Relaxed structures from a DFT study of an adlayer of atomic Ru on Ru(0001)

They can include metastable forms and reference structures, such as a clean host or a free molecule. Learned potentials proposed many of the starting structures, and made any amorphous part.

A slab (Ru65), relaxed in rev-vdW-DF2 with the first 32 atoms held:
65
Lattice="10.8425 0 0 -5.4212 9.3898 0 0 0 22.5" pbc="T T F"
Ru 0 1.565 6
Ru 2.711 1.565 6
Ru 5.421 1.565 6
Ru 8.132 1.565 6
Ru -1.355 3.912 6
Ru 1.355 3.912 6
Ru 4.066 3.912 6
Ru 6.777 3.912 6
Ru -2.711 6.26 6
Ru 0 6.26 6
Ru 2.711 6.26 6
Ru 5.421 6.26 6
Ru -4.066 8.607 6
Ru -1.355 8.607 6
Ru 1.355 8.607 6
Ru 4.066 8.607 6
Ru 1.355 0.783 8.138
Ru 4.066 0.783 8.138
Ru 6.777 0.783 8.138
Ru 9.487 0.783 8.138
Ru 0 3.13 8.138
Ru 2.711 3.13 8.138
Ru 5.421 3.13 8.138
Ru 8.132 3.13 8.138
Ru -1.355 5.477 8.138
Ru 1.355 5.477 8.138
Ru 4.066 5.477 8.138
Ru 6.777 5.477 8.138
Ru -2.711 7.825 8.138
Ru 0 7.825 8.138
Ru 2.711 7.825 8.138
Ru 5.421 7.825 8.138
Ru 0.002 1.564 10.28
Ru 2.713 1.561 10.262
Ru 5.428 1.561 10.259
Ru 8.143 1.567 10.279
Ru -1.351 3.902 10.279
Ru 1.361 3.909 10.267
Ru 4.068 3.909 10.264
Ru 6.782 3.909 10.265
Ru -2.703 6.256 10.259
Ru 0 6.256 10.264
Ru 2.715 6.257 10.263
Ru 5.425 6.259 10.264
Ru -4.061 8.607 10.262
Ru -1.35 8.604 10.272
Ru 1.358 8.61 10.264
Ru 4.072 8.604 10.267
Ru 1.346 0.788 12.342
Ru 6.796 0.795 12.342
Ru 9.487 0.769 12.332
Ru 0.012 3.136 12.332
Ru 2.721 3.122 12.335
Ru 5.412 3.122 12.331
Ru 8.125 3.134 12.333
Ru -1.357 5.454 12.341
Ru 1.35 5.49 12.333
Ru 4.069 5.475 12.324
Ru 6.779 5.489 12.331
Ru 2.697 7.824 12.333
Ru 5.433 7.819 12.335
Ru 4.071 0.929 12.399
Ru -2.835 7.747 12.399
Ru 0.118 7.757 12.395
Ru -1.358 8.61 14.049

A slab (Ru65), relaxed in rev-vdW-DF2 with the first 32 atoms held:
65
Lattice="10.8425 0 0 -5.4212 9.3898 0 0 0 22.5" pbc="T T F"
Ru 0 1.565 6
Ru 2.711 1.565 6
Ru 5.421 1.565 6
Ru 8.132 1.565 6
Ru -1.355 3.912 6
Ru 1.355 3.912 6
Ru 4.066 3.912 6
Ru 6.777 3.912 6
Ru -2.711 6.26 6
Ru 0 6.26 6
Ru 2.711 6.26 6
Ru 5.421 6.26 6
Ru -4.066 8.607 6
Ru -1.355 8.607 6
Ru 1.355 8.607 6
Ru 4.066 8.607 6
Ru 1.355 0.783 8.138
Ru 4.066 0.783 8.138
Ru 6.777 0.783 8.138
Ru 9.487 0.783 8.138
Ru 0 3.13 8.138
Ru 2.711 3.13 8.138
Ru 5.421 3.13 8.138
Ru 8.132 3.13 8.138
Ru -1.355 5.477 8.138
Ru 1.355 5.477 8.138
Ru 4.066 5.477 8.138
Ru 6.777 5.477 8.138
Ru -2.711 7.825 8.138
Ru 0 7.825 8.138
Ru 2.711 7.825 8.138
Ru 5.421 7.825 8.138
Ru 1.358 3.892 10.232
Ru -1.361 8.61 10.235
Ru 4.085 8.615 10.232
Ru 0.002 1.564 10.263
Ru 2.716 1.562 10.268
Ru 5.425 1.559 10.276
Ru 8.134 1.558 10.272
Ru -1.347 3.913 10.272
Ru 4.066 3.91 10.276
Ru 6.781 3.909 10.272
Ru -2.704 6.26 10.276
Ru 0.016 6.261 10.274
Ru 2.702 6.265 10.278
Ru 5.423 6.261 10.275
Ru -4.059 8.604 10.268
Ru 1.363 8.592 10.274
Ru 1.354 0.783 12.323
Ru 4.075 0.763 12.326
Ru 6.779 0.805 12.35
Ru 9.482 0.769 12.325
Ru 0.009 3.142 12.325
Ru 2.706 3.144 12.324
Ru 5.42 3.131 12.331
Ru 8.137 3.127 12.328
Ru -1.374 5.464 12.35
Ru 4.08 5.47 12.343
Ru 6.775 5.478 12.331
Ru -2.689 7.827 12.326
Ru 5.407 7.823 12.324
Ru 1.342 5.321 12.441
Ru -0.117 7.893 12.435
Ru 2.84 7.915 12.441
Ru 1.381 7.027 14.074

A slab (Ru68), relaxed in rev-vdW-DF2 with the first 32 atoms held:
68
Lattice="10.8425 0 0 -5.4212 9.3898 0 0 0 22.5" pbc="T T F"
Ru 0 1.565 6
Ru 2.711 1.565 6
Ru 5.421 1.565 6
Ru 8.132 1.565 6
Ru -1.355 3.912 6
Ru 1.355 3.912 6
Ru 4.066 3.912 6
Ru 6.777 3.912 6
Ru -2.711 6.26 6
Ru 0 6.26 6
Ru 2.711 6.26 6
Ru 5.421 6.26 6
Ru -4.066 8.607 6
Ru -1.355 8.607 6
Ru 1.355 8.607 6
Ru 4.066 8.607 6
Ru 1.355 0.783 8.138
Ru 4.066 0.783 8.138
Ru 6.777 0.783 8.138
Ru 9.487 0.783 8.138
Ru 0 3.13 8.138
Ru 2.711 3.13 8.138
Ru 5.421 3.13 8.138
Ru 8.132 3.13 8.138
Ru -1.355 5.477 8.138
Ru 1.355 5.477 8.138
Ru 4.066 5.477 8.138
Ru 6.777 5.477 8.138
Ru -2.711 7.825 8.138
Ru 0 7.825 8.138
Ru 2.711 7.825 8.138
Ru 5.421 7.825 8.138
Ru 8.138 1.567 10.247
Ru 6.784 3.913 10.247
Ru 5.428 6.261 10.247
Ru 4.073 8.608 10.247
Ru 0.001 1.562 10.262
Ru 2.708 1.56 10.252
Ru 5.419 1.559 10.282
Ru -1.354 3.909 10.263
Ru 1.353 3.907 10.253
Ru 4.064 3.906 10.281
Ru -2.71 6.257 10.262
Ru -0.003 6.255 10.252
Ru 2.708 6.254 10.281
Ru -4.065 8.604 10.263
Ru -1.358 8.602 10.253
Ru 1.353 8.601 10.281
Ru 1.343 0.777 12.331
Ru 9.473 0.774 12.318
Ru -0.012 3.124 12.332
Ru 8.117 3.121 12.318
Ru -1.368 5.472 12.331
Ru 6.762 5.469 12.318
Ru -2.723 7.819 12.332
Ru 5.407 7.816 12.318
Ru 3.937 0.709 12.432
Ru 6.848 0.826 12.406
Ru 2.582 3.056 12.434
Ru 5.492 3.174 12.407
Ru 1.227 5.404 12.432
Ru 4.137 5.521 12.406
Ru -0.128 7.751 12.433
Ru 2.781 7.869 12.407
Ru 5.254 1.463 14.213
Ru 3.893 3.812 14.214
Ru 2.544 6.16 14.214
Ru 1.183 8.506 14.214

A slab (Ru68), relaxed in rev-vdW-DF2 with the first 32 atoms held:
68
Lattice="10.8425 0 0 -5.4212 9.3898 0 0 0 22.5" pbc="T T F"
Ru 0 1.565 6
Ru 2.711 1.565 6
Ru 5.421 1.565 6
Ru 8.132 1.565 6
Ru -1.355 3.912 6
Ru 1.355 3.912 6
Ru 4.066 3.912 6
Ru 6.777 3.912 6
Ru -2.711 6.26 6
Ru 0 6.26 6
Ru 2.711 6.26 6
Ru 5.421 6.26 6
Ru -4.066 8.607 6
Ru -1.355 8.607 6
Ru 1.355 8.607 6
Ru 4.066 8.607 6
Ru 1.355 0.783 8.138
Ru 4.066 0.783 8.138
Ru 6.777 0.783 8.138
Ru 9.487 0.783 8.138
Ru 0 3.13 8.138
Ru 2.711 3.13 8.138
Ru 5.421 3.13 8.138
Ru 8.132 3.13 8.138
Ru -1.355 5.477 8.138
Ru 1.355 5.477 8.138
Ru 4.066 5.477 8.138
Ru 6.777 5.477 8.138
Ru -2.711 7.825 8.138
Ru 0 7.825 8.138
Ru 2.711 7.825 8.138
Ru 5.421 7.825 8.138
Ru 1.337 3.915 10.238
Ru 4.091 3.913 10.243
Ru 2.715 1.545 10.252
Ru 0.004 1.556 10.266
Ru 5.423 1.558 10.268
Ru 8.137 1.566 10.272
Ru -1.352 3.913 10.27
Ru 6.783 3.915 10.27
Ru -2.705 6.255 10.289
Ru -0.005 6.262 10.271
Ru 2.713 6.265 10.252
Ru 5.436 6.265 10.27
Ru -4.054 8.611 10.28
Ru -1.361 8.608 10.28
Ru 1.365 8.597 10.269
Ru 4.065 8.6 10.27
Ru 6.769 0.778 12.331
Ru 9.498 0.776 12.332
Ru 2.709 3.125 12.292
Ru 8.133 3.127 12.331
Ru -1.339 5.481 12.344
Ru 6.766 5.484 12.341
Ru 0.004 7.847 12.343
Ru 5.423 7.848 12.345
Ru 1.3 0.76 12.408
Ru 4.123 0.754 12.407
Ru -0.036 3.114 12.387
Ru 5.465 3.113 12.389
Ru 1.285 5.491 12.396
Ru 4.139 5.498 12.39
Ru -2.712 7.821 12.352
Ru 2.712 7.804 12.382
Ru 2.722 1.588 14.28
Ru 1.432 3.853 14.314
Ru 4.002 3.853 14.307
Ru 2.716 6.039 14.346

A slab (Ru68), relaxed in rev-vdW-DF2 with the first 32 atoms held:
68
Lattice="10.8425 0 0 -5.4212 9.3898 0 0 0 22.5" pbc="T T F"
Ru 0 1.565 6
Ru 2.711 1.565 6
Ru 5.421 1.565 6
Ru 8.132 1.565 6
Ru -1.355 3.912 6
Ru 1.355 3.912 6
Ru 4.066 3.912 6
Ru 6.777 3.912 6
Ru -2.711 6.26 6
Ru 0 6.26 6
Ru 2.711 6.26 6
Ru 5.421 6.26 6
Ru -4.066 8.607 6
Ru -1.355 8.607 6
Ru 1.355 8.607 6
Ru 4.066 8.607 6
Ru 1.355 0.783 8.138
Ru 4.066 0.783 8.138
Ru 6.777 0.783 8.138
Ru 9.487 0.783 8.138
Ru 0 3.13 8.138
Ru 2.711 3.13 8.138
Ru 5.421 3.13 8.138
Ru 8.132 3.13 8.138
Ru -1.355 5.477 8.138
Ru 1.355 5.477 8.138
Ru 4.066 5.477 8.138
Ru 6.777 5.477 8.138
Ru -2.711 7.825 8.138
Ru 0 7.825 8.138
Ru 2.711 7.825 8.138
Ru 5.421 7.825 8.138
Ru 5.428 6.242 10.248
Ru 4.062 8.607 10.247
Ru 0.006 1.563 10.264
Ru 2.722 1.569 10.27
Ru 5.43 1.565 10.277
Ru 8.129 1.57 10.263
Ru -1.349 3.908 10.27
Ru 1.362 3.915 10.27
Ru 4.066 3.907 10.268
Ru 6.776 3.911 10.274
Ru -2.707 6.26 10.268
Ru 0.004 6.257 10.267
Ru 2.716 6.252 10.267
Ru -4.052 8.611 10.255
Ru -1.364 8.608 10.27
Ru 1.35 8.614 10.252
Ru 4.077 0.786 12.337
Ru 6.782 0.761 12.332
Ru 5.413 3.133 12.332
Ru 8.136 3.131 12.335
Ru -1.331 5.476 12.334
Ru 6.784 5.471 12.337
Ru -0.017 7.831 12.328
Ru 1.434 0.818 12.403
Ru 9.404 0.803 12.423
Ru 2.704 3.126 12.353
Ru 0.005 3.174 12.388
Ru 1.277 5.45 12.404
Ru 4.182 5.407 12.425
Ru 5.428 7.747 12.373
Ru -2.705 7.817 12.374
Ru 2.671 7.901 12.356
Ru 2.894 6.247 14.187
Ru -0.005 1.452 14.312
Ru 4.134 8.536 14.318
Ru -4.215 8.664 14.337

A slab (Ru70), relaxed in rev-vdW-DF2 with the first 32 atoms held:
70
Lattice="10.8425 0 0 -5.4212 9.3898 0 0 0 22.5" pbc="T T F"
Ru 0 1.565 6
Ru 2.711 1.565 6
Ru 5.421 1.565 6
Ru 8.132 1.565 6
Ru -1.355 3.912 6
Ru 1.355 3.912 6
Ru 4.066 3.912 6
Ru 6.777 3.912 6
Ru -2.711 6.26 6
Ru 0 6.26 6
Ru 2.711 6.26 6
Ru 5.421 6.26 6
Ru -4.066 8.607 6
Ru -1.355 8.607 6
Ru 1.355 8.607 6
Ru 4.066 8.607 6
Ru 1.355 0.783 8.138
Ru 4.066 0.783 8.138
Ru 6.777 0.783 8.138
Ru 9.487 0.783 8.138
Ru 0 3.13 8.138
Ru 2.711 3.13 8.138
Ru 5.421 3.13 8.138
Ru 8.132 3.13 8.138
Ru -1.355 5.477 8.138
Ru 1.355 5.477 8.138
Ru 4.066 5.477 8.138
Ru 6.777 5.477 8.138
Ru -2.711 7.825 8.138
Ru 0 7.825 8.138
Ru 2.711 7.825 8.138
Ru 5.421 7.825 8.138
Ru -1.348 3.923 10.247
Ru 6.776 3.923 10.246
Ru 8.137 1.548 10.262
Ru 0.014 1.563 10.264
Ru 2.715 1.567 10.269
Ru 5.415 1.564 10.263
Ru 1.363 3.921 10.25
Ru 4.066 3.92 10.253
Ru -2.707 6.251 10.271
Ru 0.003 6.257 10.275
Ru 2.714 6.261 10.283
Ru 5.426 6.256 10.274
Ru -4.068 8.599 10.255
Ru -1.349 8.599 10.258
Ru 1.357 8.597 10.267
Ru 4.067 8.599 10.267
Ru 1.353 5.474 12.344
Ru 4.072 5.473 12.343
Ru -2.712 7.817 12.33
Ru -0.024 7.83 12.337
Ru 2.708 7.843 12.335
Ru 5.446 7.828 12.333
Ru 1.327 0.728 12.395
Ru 4.093 0.731 12.395
Ru 6.777 0.728 12.425
Ru 9.489 0.728 12.425
Ru 8.133 3.133 12.361
Ru 0.042 3.189 12.38
Ru 5.385 3.191 12.385
Ru 2.709 3.268 12.438
Ru -1.356 5.499 12.387
Ru 6.779 5.498 12.387
Ru 2.717 1.784 14.23
Ru 8.135 1.623 14.384
Ru 0.005 1.696 14.355
Ru 5.433 1.698 14.357
Ru -1.372 3.794 14.381
Ru 6.811 3.802 14.382

A slab (Ru70), relaxed in rev-vdW-DF2 with the first 32 atoms held:
70
Lattice="10.8425 0 0 -5.4212 9.3898 0 0 0 22.5" pbc="T T F"
Ru 0 1.565 6
Ru 2.711 1.565 6
Ru 5.421 1.565 6
Ru 8.132 1.565 6
Ru -1.355 3.912 6
Ru 1.355 3.912 6
Ru 4.066 3.912 6
Ru 6.777 3.912 6
Ru -2.711 6.26 6
Ru 0 6.26 6
Ru 2.711 6.26 6
Ru 5.421 6.26 6
Ru -4.066 8.607 6
Ru -1.355 8.607 6
Ru 1.355 8.607 6
Ru 4.066 8.607 6
Ru 1.355 0.783 8.138
Ru 4.066 0.783 8.138
Ru 6.777 0.783 8.138
Ru 9.487 0.783 8.138
Ru 0 3.13 8.138
Ru 2.711 3.13 8.138
Ru 5.421 3.13 8.138
Ru 8.132 3.13 8.138
Ru -1.355 5.477 8.138
Ru 1.355 5.477 8.138
Ru 4.066 5.477 8.138
Ru 6.777 5.477 8.138
Ru -2.711 7.825 8.138
Ru 0 7.825 8.138
Ru 2.711 7.825 8.138
Ru 5.421 7.825 8.138
Ru 2.695 1.574 10.243
Ru 5.442 1.572 10.245
Ru -1.351 8.586 10.244
Ru 0.002 1.567 10.267
Ru 8.138 1.569 10.265
Ru -1.35 3.909 10.283
Ru 1.355 3.91 10.267
Ru 4.07 3.912 10.266
Ru 6.786 3.913 10.266
Ru -2.706 6.252 10.267
Ru 0 6.252 10.265
Ru 2.713 6.257 10.265
Ru 5.424 6.258 10.264
Ru -4.063 8.604 10.266
Ru 1.36 8.605 10.27
Ru 4.07 8.607 10.265
Ru 4.066 0.782 12.349
Ru 9.489 0.777 12.345
Ru 0.011 3.124 12.335
Ru 8.125 3.13 12.334
Ru -1.358 5.483 12.334
Ru 1.361 5.478 12.345
Ru 6.771 5.48 12.345
Ru 1.31 0.84 12.413
Ru 6.824 0.844 12.406
Ru 2.638 3.14 12.413
Ru 5.497 3.139 12.406
Ru 4.064 5.531 12.39
Ru -2.682 7.755 12.407
Ru -0.03 7.754 12.406
Ru 2.761 7.796 12.388
Ru 5.374 7.8 12.389
Ru 4.084 3.78 14.323
Ru -3.941 8.66 14.326
Ru 1.255 8.666 14.314
Ru 2.785 1.522 14.376
Ru 5.352 1.517 14.377
Ru -1.348 8.692 14.377

A slab (Ru70), relaxed in rev-vdW-DF2 with the first 32 atoms held:
70
Lattice="10.8425 0 0 -5.4212 9.3898 0 0 0 22.5" pbc="T T F"
Ru 0 1.565 6
Ru 2.711 1.565 6
Ru 5.421 1.565 6
Ru 8.132 1.565 6
Ru -1.355 3.912 6
Ru 1.355 3.912 6
Ru 4.066 3.912 6
Ru 6.777 3.912 6
Ru -2.711 6.26 6
Ru 0 6.26 6
Ru 2.711 6.26 6
Ru 5.421 6.26 6
Ru -4.066 8.607 6
Ru -1.355 8.607 6
Ru 1.355 8.607 6
Ru 4.066 8.607 6
Ru 1.355 0.783 8.138
Ru 4.066 0.783 8.138
Ru 6.777 0.783 8.138
Ru 9.487 0.783 8.138
Ru 0 3.13 8.138
Ru 2.711 3.13 8.138
Ru 5.421 3.13 8.138
Ru 8.132 3.13 8.138
Ru -1.355 5.477 8.138
Ru 1.355 5.477 8.138
Ru 4.066 5.477 8.138
Ru 6.777 5.477 8.138
Ru -2.711 7.825 8.138
Ru 0 7.825 8.138
Ru 2.711 7.825 8.138
Ru 5.421 7.825 8.138
Ru 2.701 1.56 10.246
Ru -1.361 8.596 10.246
Ru 0.006 1.563 10.274
Ru 5.438 1.569 10.262
Ru 8.139 1.568 10.268
Ru -1.355 3.909 10.283
Ru 1.349 3.908 10.252
Ru 4.064 3.917 10.263
Ru 6.786 3.916 10.267
Ru -0.003 6.25 10.25
Ru -2.707 6.258 10.275
Ru 2.711 6.255 10.269
Ru 5.432 6.259 10.257
Ru -4.056 8.609 10.271
Ru 1.364 8.597 10.264
Ru 4.072 8.613 10.255
Ru 9.496 0.759 12.333
Ru 0.007 3.127 12.343
Ru 8.115 3.123 12.335
Ru -1.353 5.482 12.344
Ru 6.761 5.496 12.337
Ru 5.428 7.83 12.33
Ru 1.339 0.771 12.387
Ru 4.063 0.78 12.36
Ru 6.824 0.809 12.425
Ru 2.64 3.132 12.384
Ru 5.469 3.157 12.424
Ru 1.235 5.41 12.437
Ru 4.124 5.48 12.394
Ru -2.73 7.814 12.386
Ru -0.03 7.759 12.38
Ru 2.743 7.876 12.396
Ru 2.524 6.144 14.231
Ru 5.372 1.533 14.384
Ru 2.822 1.591 14.38
Ru 3.958 3.836 14.357
Ru 1.244 8.538 14.356
Ru -1.263 8.681 14.38

A slab (Ru72), relaxed in rev-vdW-DF2 with the first 32 atoms held:
72
Lattice="10.8425 0 0 -5.4212 9.3898 0 0 0 22.5" pbc="T T F"
Ru 0 1.565 6
Ru 2.711 1.565 6
Ru 5.421 1.565 6
Ru 8.132 1.565 6
Ru -1.355 3.912 6
Ru 1.355 3.912 6
Ru 4.066 3.912 6
Ru 6.777 3.912 6
Ru -2.711 6.26 6
Ru 0 6.26 6
Ru 2.711 6.26 6
Ru 5.421 6.26 6
Ru -4.066 8.607 6
Ru -1.355 8.607 6
Ru 1.355 8.607 6
Ru 4.066 8.607 6
Ru 1.355 0.783 8.138
Ru 4.066 0.783 8.138
Ru 6.777 0.783 8.138
Ru 9.487 0.783 8.138
Ru 0 3.13 8.138
Ru 2.711 3.13 8.138
Ru 5.421 3.13 8.138
Ru 8.132 3.13 8.138
Ru -1.355 5.477 8.138
Ru 1.355 5.477 8.138
Ru 4.066 5.477 8.138
Ru 6.777 5.477 8.138
Ru -2.711 7.825 8.138
Ru 0 7.825 8.138
Ru 2.711 7.825 8.138
Ru 5.421 7.825 8.138
Ru 0.005 1.552 10.254
Ru 2.715 1.552 10.254
Ru 5.426 1.552 10.254
Ru 8.137 1.552 10.254
Ru -1.351 3.93 10.256
Ru 1.36 3.93 10.256
Ru 4.07 3.93 10.255
Ru 6.781 3.93 10.256
Ru -2.706 6.256 10.281
Ru 0.004 6.256 10.281
Ru 2.715 6.256 10.28
Ru 5.425 6.256 10.28
Ru -4.064 8.598 10.27
Ru -1.353 8.598 10.27
Ru 1.357 8.598 10.27
Ru 4.068 8.598 10.271
Ru -2.71 7.825 12.344
Ru -0.001 7.824 12.344
Ru 2.71 7.825 12.344
Ru 5.421 7.825 12.344
Ru 1.356 0.747 12.411
Ru 4.068 0.746 12.411
Ru 6.779 0.747 12.411
Ru 9.489 0.747 12.411
Ru 0.005 3.144 12.373
Ru 2.716 3.145 12.373
Ru 5.426 3.146 12.373
Ru 8.137 3.144 12.373
Ru -1.355 5.504 12.398
Ru 1.355 5.502 12.396
Ru 4.066 5.502 12.396
Ru 6.776 5.502 12.396
Ru 0.007 1.656 14.403
Ru 2.719 1.656 14.402
Ru 5.428 1.656 14.402
Ru 8.14 1.655 14.401
Ru -1.345 3.824 14.399
Ru 1.366 3.823 14.4
Ru 4.077 3.822 14.4
Ru 6.787 3.823 14.4

A slab (Ru72), relaxed in rev-vdW-DF2 with the first 32 atoms held:
72
Lattice="10.8425 0 0 -5.4212 9.3898 0 0 0 22.5" pbc="T T F"
Ru 0 1.565 6
Ru 2.711 1.565 6
Ru 5.421 1.565 6
Ru 8.132 1.565 6
Ru -1.355 3.912 6
Ru 1.355 3.912 6
Ru 4.066 3.912 6
Ru 6.777 3.912 6
Ru -2.711 6.26 6
Ru 0 6.26 6
Ru 2.711 6.26 6
Ru 5.421 6.26 6
Ru -4.066 8.607 6
Ru -1.355 8.607 6
Ru 1.355 8.607 6
Ru 4.066 8.607 6
Ru 1.355 0.783 8.138
Ru 4.066 0.783 8.138
Ru 6.777 0.783 8.138
Ru 9.487 0.783 8.138
Ru 0 3.13 8.138
Ru 2.711 3.13 8.138
Ru 5.421 3.13 8.138
Ru 8.132 3.13 8.138
Ru -1.355 5.477 8.138
Ru 1.355 5.477 8.138
Ru 4.066 5.477 8.138
Ru 6.777 5.477 8.138
Ru -2.711 7.825 8.138
Ru 0 7.825 8.138
Ru 2.711 7.825 8.138
Ru 5.421 7.825 8.138
Ru 0.004 1.552 10.254
Ru 2.715 1.552 10.254
Ru 5.426 1.552 10.254
Ru 8.136 1.552 10.254
Ru -1.351 3.931 10.256
Ru 1.359 3.93 10.256
Ru 4.07 3.93 10.256
Ru 6.78 3.93 10.256
Ru -2.707 6.256 10.28
Ru 0.004 6.256 10.281
Ru 2.715 6.256 10.28
Ru 5.425 6.256 10.28
Ru -4.064 8.598 10.27
Ru -1.354 8.598 10.27
Ru 1.357 8.598 10.27
Ru 4.067 8.599 10.27
Ru -2.711 7.825 12.344
Ru -0.001 7.825 12.344
Ru 2.71 7.825 12.344
Ru 5.421 7.825 12.344
Ru 1.356 0.747 12.41
Ru 4.067 0.746 12.411
Ru 6.778 0.747 12.411
Ru 9.488 0.746 12.411
Ru 0.004 3.145 12.373
Ru 2.715 3.145 12.373
Ru 5.425 3.145 12.373
Ru 8.136 3.145 12.373
Ru -1.356 5.502 12.397
Ru 1.355 5.502 12.396
Ru 4.066 5.502 12.396
Ru 6.776 5.503 12.396
Ru 0.007 1.656 14.402
Ru 2.717 1.656 14.402
Ru 5.428 1.656 14.402
Ru 8.138 1.656 14.402
Ru -1.345 3.823 14.399
Ru 1.365 3.824 14.399
Ru 4.076 3.823 14.4
Ru 6.786 3.824 14.4

A slab (Ru72), relaxed in rev-vdW-DF2 with the first 32 atoms held:
72
Lattice="10.8425 0 0 -5.4212 9.3898 0 0 0 22.5" pbc="T T F"
Ru 0 1.565 6
Ru 2.711 1.565 6
Ru 5.421 1.565 6
Ru 8.132 1.565 6
Ru -1.355 3.912 6
Ru 1.355 3.912 6
Ru 4.066 3.912 6
Ru 6.777 3.912 6
Ru -2.711 6.26 6
Ru 0 6.26 6
Ru 2.711 6.26 6
Ru 5.421 6.26 6
Ru -4.066 8.607 6
Ru -1.355 8.607 6
Ru 1.355 8.607 6
Ru 4.066 8.607 6
Ru 1.355 0.783 8.138
Ru 4.066 0.783 8.138
Ru 6.777 0.783 8.138
Ru 9.487 0.783 8.138
Ru 0 3.13 8.138
Ru 2.711 3.13 8.138
Ru 5.421 3.13 8.138
Ru 8.132 3.13 8.138
Ru -1.355 5.477 8.138
Ru 1.355 5.477 8.138
Ru 4.066 5.477 8.138
Ru 6.777 5.477 8.138
Ru -2.711 7.825 8.138
Ru 0 7.825 8.138
Ru 2.711 7.825 8.138
Ru 5.421 7.825 8.138
Ru 1.36 3.935 10.242
Ru 6.781 3.906 10.249
Ru -0.007 1.559 10.251
Ru 2.723 1.562 10.255
Ru 5.422 1.556 10.27
Ru 8.133 1.556 10.265
Ru -1.363 3.915 10.265
Ru 4.081 3.915 10.268
Ru -2.695 6.256 10.257
Ru 0.003 6.264 10.269
Ru 2.715 6.264 10.272
Ru 5.407 6.26 10.257
Ru -4.063 8.598 10.259
Ru -1.348 8.61 10.27
Ru 1.359 8.605 10.286
Ru 4.065 8.606 10.269
Ru 6.773 0.787 12.338
Ru 1.355 5.469 12.336
Ru -0.018 7.831 12.341
Ru 2.735 7.825 12.34
Ru 1.346 0.782 12.352
Ru 4.081 0.774 12.406
Ru 9.475 0.777 12.392
Ru 5.459 3.055 12.419
Ru 8.102 3.052 12.422
Ru 0.038 3.153 12.357
Ru 2.671 3.159 12.363
Ru -1.308 5.513 12.429
Ru 4.016 5.516 12.439
Ru 6.774 5.484 12.379
Ru -2.655 7.828 12.419
Ru 5.367 7.831 12.431
Ru -1.428 3.84 14.348
Ru 4.17 3.833 14.347
Ru 0.145 1.731 14.4
Ru 2.572 1.731 14.398
Ru 6.789 3.993 14.397
Ru -2.781 6.22 14.411
Ru 5.497 6.224 14.416
Ru -4.032 8.534 14.359

A slab (Ru74), relaxed in rev-vdW-DF2 with the first 32 atoms held:
74
Lattice="10.8425 0 0 -5.4212 9.3898 0 0 0 22.5" pbc="T T F"
Ru 0 1.565 6
Ru 2.711 1.565 6
Ru 5.421 1.565 6
Ru 8.132 1.565 6
Ru -1.355 3.912 6
Ru 1.355 3.912 6
Ru 4.066 3.912 6
Ru 6.777 3.912 6
Ru -2.711 6.26 6
Ru 0 6.26 6
Ru 2.711 6.26 6
Ru 5.421 6.26 6
Ru -4.066 8.607 6
Ru -1.355 8.607 6
Ru 1.355 8.607 6
Ru 4.066 8.607 6
Ru 1.355 0.783 8.138
Ru 4.066 0.783 8.138
Ru 6.777 0.783 8.138
Ru 9.487 0.783 8.138
Ru 0 3.13 8.138
Ru 2.711 3.13 8.138
Ru 5.421 3.13 8.138
Ru 8.132 3.13 8.138
Ru -1.355 5.477 8.138
Ru 1.355 5.477 8.138
Ru 4.066 5.477 8.138
Ru 6.777 5.477 8.138
Ru -2.711 7.825 8.138
Ru 0 7.825 8.138
Ru 2.711 7.825 8.138
Ru 5.421 7.825 8.138
Ru -1.352 3.911 10.247
Ru 0.005 1.554 10.26
Ru 2.713 1.564 10.256
Ru 5.431 1.568 10.255
Ru 8.135 1.554 10.263
Ru 1.367 3.914 10.26
Ru 4.07 3.922 10.265
Ru 6.771 3.917 10.26
Ru -2.717 6.262 10.26
Ru 0.011 6.263 10.263
Ru 2.715 6.261 10.279
Ru 5.426 6.257 10.28
Ru -4.073 8.599 10.265
Ru -1.353 8.598 10.255
Ru 1.366 8.601 10.267
Ru 4.067 8.603 10.279
Ru 4.066 5.465 12.349
Ru 5.432 7.831 12.349
Ru 1.348 0.738 12.425
Ru 6.787 0.74 12.428
Ru 4.065 0.783 12.365
Ru 9.49 0.752 12.405
Ru -0.008 3.135 12.38
Ru 8.141 3.137 12.38
Ru 2.745 3.158 12.425
Ru 5.384 3.164 12.434
Ru -1.357 5.466 12.38
Ru 1.383 5.491 12.406
Ru 6.751 5.493 12.411
Ru -2.759 7.84 12.434
Ru 0.041 7.837 12.428
Ru 2.697 7.833 12.354
Ru 2.689 1.575 14.397
Ru 5.473 1.576 14.398
Ru 0.036 1.651 14.416
Ru 8.116 1.656 14.416
Ru 1.298 3.839 14.416
Ru 6.852 3.842 14.42
Ru -1.348 3.908 14.415
Ru -2.611 6.23 14.42
Ru -0.087 6.229 14.416
Ru -1.343 8.56 14.399
